Relaxed structures: Al0.625Ga0.375N/Al0.75Ga0.25N on In0.0625Ga0.9375N(0001)

Each layer is strained to the substrate's lattice, and an alloy is one quasirandom cell.

Bulk Al0.625Ga0.375N, strained in its (0001) plane (Al0.625Ga0.375N), relaxed in r2SCAN+rVV10:
{"group": "Pm", "cell": {"a": 5.549, "b": 3.204, "c": 9.992, "beta": 90.0}, "sites": [["Al", "1a", 0.3325, 0, 0.6212], ["Al", "1a", 0.3332, 0, 0.1237], ["Al", "1a", 0.6654, 0, 0.8746], ["Al", "1b", 0.167, 0.5, 0.3712], ["Al", "1b", 0.8328, 0.5, 0.121], ["Ga", "1a", 0.6667, 0, 0.3706], ["Ga", "1b", 0.1684, 0.5, 0.8738], ["Ga", "1b", 0.8341, 0.5, 0.6236], ["N", "1a", 0.3257, 0, 0.3136], ["N", "1a", 0.3405, 0, 0.8116], ["N", "1a", 0.6601, 0, 0.5658], ["N", "1a", 0.665, 0, 0.0656], ["N", "1b", 0.1677, 0.5, 0.0699], ["N", "1b", 0.1736, 0.5, 0.5627], ["N", "1b", 0.8264, 0.5, 0.8203], ["N", "1b", 0.8408, 0.5, 0.3109]]}

Bulk Al0.75Ga0.25N, strained in its (0001) plane (12 Al, 4 Ga and 16 N atoms), relaxed in r2SCAN+rVV10:
32
Lattice="6.408 0 0 -3.204 5.5495 0 0 0 9.9135" pbc="T T T"
N 1.605 0.927 0.697
N 4.803 0.93 0.707
N -0.003 3.697 0.654
N 3.207 3.693 0.651
Al 0.002 1.851 1.222
Al 3.202 1.854 1.232
Al -1.605 4.622 1.21
Al 1.604 4.62 1.207
N 0.003 1.81 3.117
N 3.201 1.851 3.136
N -1.638 4.645 3.106
N 1.637 4.641 3.11
Al 1.602 0.922 3.686
Al 4.806 0.925 3.675
Ga -0.002 3.701 3.681
Al 3.207 3.7 3.678
N 1.602 0.921 5.599
N 4.807 0.962 5.58
N -0.035 3.683 5.634
N 3.241 3.683 5.576
Al 3.204 1.852 6.14
Al 0.001 1.845 6.154
Al -1.608 4.625 6.166
Ga 1.609 4.625 6.168
N 3.204 1.892 8.042
N 0 1.888 8.053
N -1.605 4.585 8.074
N 1.604 4.586 8.132
Ga 1.604 0.927 8.646
Ga 4.803 0.934 8.658
Al -0.006 3.698 8.655
Al 3.209 3.696 8.658

A superlattice of the two layers (35 Al, 13 Ga and 48 N atoms), relaxed in r2SCAN:
96
Lattice="6.408 0 0 -3.204 5.5495 0 0 0 29.8584" pbc="T T T"
N 1.601 0.925 0.642
N 4.806 0.925 0.64
N 0 3.697 0.711
N 3.204 3.698 0.653
Al 0 1.837 1.214
Al 3.204 1.844 1.202
Al -1.608 4.632 1.21
Al 1.607 4.633 1.21
N 0 1.802 3.119
N 3.204 1.805 3.112
N -1.605 4.671 3.105
N 1.605 4.671 3.105
Al 1.603 0.93 3.702
Al 4.805 0.93 3.702
Ga 0 3.699 3.686
Ga 3.204 3.697 3.692
N 1.603 0.966 5.619
N 4.805 0.966 5.619
N 0 3.664 5.646
N 3.204 3.663 5.649
Al 0 1.847 6.203
Al 3.204 1.847 6.205
Ga -1.602 4.63 6.226
Ga 1.601 4.63 6.226
N 0 1.89 8.109
N 3.204 1.89 8.111
N -1.602 4.587 8.199
N 1.602 4.587 8.198
Ga 1.602 0.935 8.732
Ga 4.806 0.935 8.732
Al 0 3.693 8.741
Al 3.204 3.693 8.741
N 1.602 0.931 10.698
N 4.806 0.931 10.698
N 0 3.691 10.652
N 3.204 3.691 10.652
Al 0 1.851 11.235
Al 3.204 1.851 11.233
Al -1.602 4.621 11.206
Al 1.602 4.622 11.206
N 0 1.81 13.139
N 3.204 1.81 13.135
N -1.602 4.662 13.107
N 1.602 4.663 13.107
Al 1.603 0.925 13.706
Al 4.805 0.925 13.707
Ga 0 3.701 13.714
Ga 3.204 3.699 13.71
N 1.604 0.924 15.614
N 4.804 0.924 15.618
N 0 3.7 15.682
N 3.204 3.697 15.676
Al 0.001 1.838 16.184
Al 3.203 1.841 16.193
Al -1.605 4.633 16.196
Al 1.605 4.632 16.2
N 0.002 1.802 18.085
N 3.202 1.844 18.104
N 1.638 4.648 18.097
N -1.638 4.651 18.09
Al 1.602 0.923 18.671
Al 4.806 0.927 18.663
Ga -0.003 3.697 18.658
Al 3.207 3.698 18.654
N 1.602 0.922 20.585
N 4.807 0.964 20.567
N -0.035 3.68 20.615
N 3.241 3.68 20.556
Al 0.001 1.846 21.145
Al 3.204 1.853 21.132
Al -1.608 4.624 21.151
Ga 1.609 4.623 21.156
N 0 1.888 23.046
N 3.203 1.892 23.035
N -1.605 4.584 23.063
N 1.604 4.585 23.123
Ga 1.604 0.926 23.646
Ga 4.803 0.933 23.655
Al -0.007 3.697 23.651
Al 3.21 3.696 23.654
N 1.605 0.926 25.613
N 4.803 0.929 25.619
N -0.004 3.697 25.565
N 3.207 3.693 25.561
Al 0 1.852 26.137
Al 3.204 1.855 26.148
Al -1.605 4.619 26.129
Al 1.604 4.619 26.121
N 0.001 1.811 28.032
N -1.638 4.641 28.028
N 1.638 4.64 28.024
N 3.203 1.853 28.052
Al 1.602 0.925 28.598
Al 4.806 0.924 28.595
Ga 0 3.699 28.61
Al 3.203 3.698 28.606

A superlattice of the two layers (32 Al, 16 Ga and 48 N atoms), relaxed in r2SCAN:
96
Lattice="6.408 0 0 -3.204 5.5495 0 0 0 29.8584" pbc="T T T"
N -0.001 1.802 0.627
N 3.204 1.805 0.621
N -1.605 4.671 0.614
N 1.604 4.67 0.671
Al 1.602 0.93 1.212
Al 4.805 0.936 1.222
Ga -0.007 3.695 1.205
Ga 3.21 3.693 1.21
N 1.603 0.967 3.128
N 4.805 0.971 3.133
N -0.003 3.662 3.16
N 3.207 3.662 3.163
Al 0 1.848 3.714
Al 3.203 1.847 3.717
Ga -1.602 4.631 3.737
Ga 1.601 4.63 3.73
N 0.001 1.89 5.615
N 3.203 1.89 5.617
N -1.602 4.587 5.703
N 1.602 4.587 5.699
Ga 1.602 0.935 6.235
Ga 4.806 0.934 6.233
Al 0 3.693 6.242
Al 3.204 3.694 6.242
N 0 3.692 8.149
N 3.204 3.692 8.149
N 1.602 0.93 8.193
N 4.807 0.93 8.192
Al 3.204 1.85 8.723
Al 0 1.85 8.725
Al -1.602 4.622 8.701
Al 1.602 4.622 8.701
N 0 1.808 10.62
N 3.205 1.807 10.616
N -1.601 4.664 10.598
N 1.602 4.665 10.599
Al 1.603 0.929 11.189
Al 4.805 0.929 11.191
Ga 0 3.697 11.195
Ga 3.204 3.695 11.189
N 1.604 0.969 13.099
N 4.804 0.968 13.103
N 3.204 3.656 13.143
N 0 3.659 13.151
Al 0.001 1.836 13.693
Al 3.203 1.84 13.701
Ga -1.605 4.636 13.705
Ga 1.605 4.635 13.708
N 0.002 1.798 15.599
N 3.202 1.842 15.619
N -1.638 4.648 15.66
N 1.638 4.645 15.667
Al 1.603 0.928 16.2
Al 4.806 0.931 16.193
Ga -0.003 3.688 16.194
Al 3.207 3.689 16.194
N 1.602 0.926 18.111
N 4.807 0.967 18.094
N -0.035 3.677 18.145
N 3.241 3.676 18.089
Al 0.001 1.846 18.675
Al 3.204 1.852 18.661
Al -1.607 4.624 18.673
Ga 1.609 4.624 18.678
N 0 1.888 20.568
N 3.204 1.891 20.556
N -1.605 4.584 20.581
N 1.604 4.585 20.64
Ga 1.605 0.925 21.161
Ga 4.803 0.932 21.171
Al -0.006 3.698 21.167
Al 3.21 3.696 21.169
N 1.605 0.926 23.12
N 4.803 0.929 23.13
N -0.003 3.698 23.076
N 3.207 3.695 23.072
Al 0.001 1.852 23.642
Al -1.605 4.622 23.635
Al 1.605 4.619 23.632
Al 3.202 1.855 23.654
N 0.003 1.811 25.531
N -1.639 4.645 25.529
N 1.638 4.641 25.532
N 3.201 1.853 25.551
Al 1.602 0.926 26.101
Al 4.806 0.929 26.091
Ga -0.002 3.698 26.105
Al 3.206 3.697 26.105
N 1.602 0.927 28.007
N 4.807 0.97 27.988
N 3.241 3.678 28.003
N -0.035 3.678 28.059
Al 0.001 1.837 28.58
Al 3.204 1.844 28.569
Al -1.607 4.634 28.577
Ga 1.608 4.635 28.578
